Relaxed structures: I4/mmm Ba2ZrO4(001) on Fm-3m SrTe(100)

5 cells of Ba2ZrO4(001) on 4 of SrTe(100), with [120] along [011]; the film is strained by +1.0% and +1.0% in the plane and −0.4% along its normal. The learned potential PET-MAD placed the film on the substrate, for up to three pairs of terminations. DFT then relaxed up to 6 Å on each side of the interface, with the rest of the substrate held and the rest of the film rigid, and the same atoms of each slab alone.

The interface (30 Ba, 60 O, 24 Sr, 24 Te and 15 Zr atoms), relaxed in r2SCAN+rVV10:
153
Lattice="9.446 0 0 0 9.446 0 0 0 50.4" pbc="T T F"
Te 0.004 0.004 6.568
Te 4.727 0.004 6.568
Te 0.004 4.727 6.568
Te 4.727 4.727 6.568
Sr 2.368 2.364 6.694
Sr 7.091 2.364 6.694
Sr 2.368 7.087 6.694
Sr 7.091 7.087 6.694
Sr 0.007 0.005 9.91
Sr 4.73 0.005 9.91
Sr 0.007 4.728 9.91
Sr 4.73 4.728 9.91
Te 2.365 2.365 9.953
Te 7.088 2.365 9.953
Te 2.365 7.089 9.953
Te 7.088 7.089 9.953
Te 0 0 13.26
Te 4.723 0 13.26
Sr 2.361 2.361 13.26
Sr 7.085 2.361 13.26
Te 0 4.723 13.26
Te 4.723 4.723 13.26
Sr 2.361 7.085 13.26
Sr 7.085 7.085 13.26
Sr 0 0 16.599
Sr 4.723 0 16.599
Te 2.361 2.361 16.599
Te 7.085 2.361 16.599
Sr 0 4.723 16.599
Sr 4.723 4.723 16.599
Te 2.361 7.085 16.599
Te 7.085 7.085 16.599
Te 4.714 9.438 19.845
Te 0.016 0.002 19.853
Sr 7.09 2.399 19.923
Sr 2.358 7.017 19.948
Sr 7.089 7.035 19.866
Sr 2.374 2.424 19.963
Te 4.74 4.719 20.001
Te 9.443 4.72 20.008
Sr 9.416 0.043 23.004
Sr 4.67 9.342 22.988
Te 7.068 7.137 23.131
Te 7.118 2.26 23.259
Te 2.414 2.37 23.344
Te 2.354 7.101 23.323
Sr 4.949 4.549 23.62
Sr 9.432 4.972 23.644
O 5.318 4.186 26.153
O 0 5.444 26.164
O 7.855 0.087 26.423
O 3.954 8.022 26.419
Ba 4.514 1.152 26.483
O 1.7 1.828 26.54
Ba 8.551 2.76 26.487
Ba 2.688 4.787 26.492
Ba 6.525 6.881 26.482
Ba 0.995 8.682 26.498
O 6.546 2.037 28.243
Zr 5.604 3.95 28.303
O 7.494 4.847 28.287
Zr 9.382 5.759 28.332
O 1.838 6.742 28.258
Zr 7.529 0.13 28.432
O 3.74 2.961 28.358
O 4.664 5.823 28.418
O 8.476 7.643 28.392
Zr 3.749 7.711 28.426
O 0.921 3.909 28.479
O 5.666 8.642 28.511
O 2.782 0.127 28.576
Zr 1.829 2.009 28.554
O 9.39 1.104 28.674
Ba 4.709 1.106 30.4
Ba 8.405 3.007 30.394
O 5.656 3.909 30.426
Ba 2.804 4.867 30.39
O 9.385 5.778 30.449
Ba 6.568 6.739 30.378
Ba 0.886 8.564 30.405
O 7.494 0.132 30.565
O 1.981 2.118 30.638
O 3.707 7.627 30.552
O 4.681 1.076 32.993
O 8.46 2.965 32.993
O 2.792 4.854 32.993
O 6.571 6.743 32.993
O 0.903 8.632 32.993
Ba 7.515 0.133 33.136
Ba 1.848 2.022 33.136
Ba 5.626 3.911 33.136
Ba 9.405 5.8 33.136
Ba 3.737 7.689 33.136
O 2.791 0.133 35.105
Zr 4.681 1.077 35.105
O 9.401 1.076 35.104
O 6.57 2.022 35.105
O 3.734 2.965 35.104
Zr 8.459 2.967 35.105
O 0.902 3.911 35.105
Zr 2.791 4.856 35.105
O 7.512 4.854 35.104
O 4.681 5.8 35.105
O 1.845 6.743 35.104
Zr 6.57 6.745 35.105
O 8.459 7.689 35.105
Zr 0.902 8.634 35.105
O 5.623 8.632 35.104
Ba 7.515 0.133 37.073
Ba 1.848 2.022 37.073
Ba 5.626 3.911 37.073
Ba 9.405 5.801 37.073
Ba 3.737 7.69 37.073
O 4.681 1.077 37.217
O 8.46 2.966 37.217
O 2.792 4.856 37.217
O 6.571 6.745 37.217
O 0.903 8.634 37.217
O 7.507 0.136 39.656
O 1.84 2.025 39.656
O 5.618 3.914 39.656
O 9.397 5.803 39.656
O 3.729 7.693 39.656
Ba 4.68 1.077 39.807
Ba 8.459 2.966 39.807
Ba 2.791 4.855 39.807
Ba 6.569 6.744 39.807
Ba 0.902 8.634 39.807
O 2.784 0.131 41.792
Zr 7.513 0.134 41.799
O 9.4 1.074 41.794
Zr 1.845 2.023 41.799
O 6.562 2.02 41.792
O 3.733 2.963 41.794
O 0.894 3.909 41.792
Zr 5.624 3.912 41.799
O 7.511 4.853 41.794
O 4.673 5.798 41.792
Zr 9.402 5.801 41.799
O 1.843 6.742 41.794
Zr 3.735 7.691 41.799
O 8.451 7.687 41.792
O 5.622 8.631 41.794
Ba 4.687 1.079 43.718
Ba 8.465 2.969 43.718
Ba 2.798 4.858 43.718
Ba 6.576 6.747 43.718
Ba 0.908 8.636 43.718
O 7.502 0.131 43.853
O 1.834 2.02 43.853
O 5.613 3.909 43.853
O 9.391 5.798 43.853
O 3.724 7.688 43.853

The strained slab of I4/mmm Ba2ZrO4(001) alone (30 Ba, 60 O and 15 Zr atoms), relaxed in r2SCAN+rVV10:
105
Lattice="9.446 0 0 0 9.446 0 0 0 30.72" pbc="T T F"
O 7.495 0.238 6.612
O 1.759 2.007 6.614
O 5.61 3.899 6.613
O 9.391 5.832 6.617
O 3.626 7.613 6.607
Ba 4.769 1.122 6.741
Ba 8.515 2.92 6.737
Ba 2.822 4.897 6.74
Ba 6.631 6.696 6.748
Ba 0.965 8.631 6.736
O 2.806 0.136 8.649
O 5.631 8.63 8.61
Zr 7.533 0.132 8.667
O 9.408 1.077 8.705
Zr 1.865 2.023 8.66
O 6.569 2.026 8.7
O 3.742 2.966 8.652
O 0.912 3.917 8.675
Zr 5.642 3.912 8.673
O 7.518 4.861 8.664
O 4.694 5.805 8.664
Zr 9.422 5.8 8.671
O 1.851 6.744 8.711
Zr 3.754 7.692 8.656
O 8.461 7.696 8.65
Ba 4.693 1.07 10.659
Ba 8.477 2.973 10.658
Ba 2.817 4.852 10.658
Ba 6.585 6.753 10.66
Ba 0.924 8.636 10.657
O 7.475 0.114 10.795
O 1.854 2.021 10.796
O 5.601 3.927 10.799
O 9.367 5.807 10.8
O 3.75 7.709 10.789
O 4.692 1.079 13.25
O 8.47 2.968 13.25
O 2.803 4.857 13.25
O 6.581 6.746 13.25
O 0.914 8.636 13.25
Ba 7.526 0.136 13.393
Ba 1.859 2.025 13.393
Ba 5.637 3.914 13.393
Ba 9.415 5.803 13.393
Ba 3.748 7.692 13.393
O 2.802 0.136 15.362
Zr 4.691 1.081 15.362
O 9.412 1.079 15.362
O 6.581 2.025 15.362
O 3.745 2.968 15.362
Zr 8.47 2.97 15.362
O 0.913 3.914 15.362
Zr 2.802 4.859 15.362
O 7.523 4.857 15.362
O 4.691 5.803 15.362
O 1.855 6.746 15.362
Zr 6.581 6.748 15.362
O 8.47 7.692 15.362
Zr 0.913 8.637 15.362
O 5.634 8.636 15.362
Ba 7.526 0.136 17.33
Ba 1.859 2.025 17.33
Ba 5.637 3.914 17.33
Ba 9.415 5.804 17.33
Ba 3.748 7.693 17.33
O 4.692 1.08 17.474
O 8.471 2.97 17.474
O 2.803 4.859 17.474
O 6.582 6.748 17.474
O 0.914 8.637 17.474
O 7.518 0.139 19.914
O 1.851 2.028 19.914
O 5.629 3.917 19.914
O 9.407 5.807 19.914
O 3.74 7.696 19.914
Ba 4.691 1.08 20.064
Ba 8.47 2.969 20.064
Ba 2.802 4.858 20.064
Ba 6.58 6.748 20.064
Ba 0.913 8.637 20.064
O 2.794 0.134 22.05
O 6.573 2.023 22.05
O 0.905 3.912 22.05
O 4.684 5.801 22.05
O 8.462 7.69 22.05
Zr 7.524 0.137 22.056
O 9.411 1.077 22.052
Zr 1.856 2.026 22.056
O 3.744 2.966 22.052
Zr 5.635 3.915 22.056
O 7.522 4.856 22.052
Zr 9.413 5.804 22.056
O 1.854 6.745 22.052
Zr 3.745 7.694 22.056
O 5.633 8.634 22.052
Ba 4.698 1.082 23.975
Ba 8.476 2.972 23.975
Ba 2.809 4.861 23.975
Ba 6.587 6.75 23.975
Ba 0.919 8.639 23.975
O 7.513 0.134 24.11
O 1.845 2.023 24.11
O 5.624 3.912 24.11
O 9.402 5.802 24.11
O 3.734 7.691 24.11
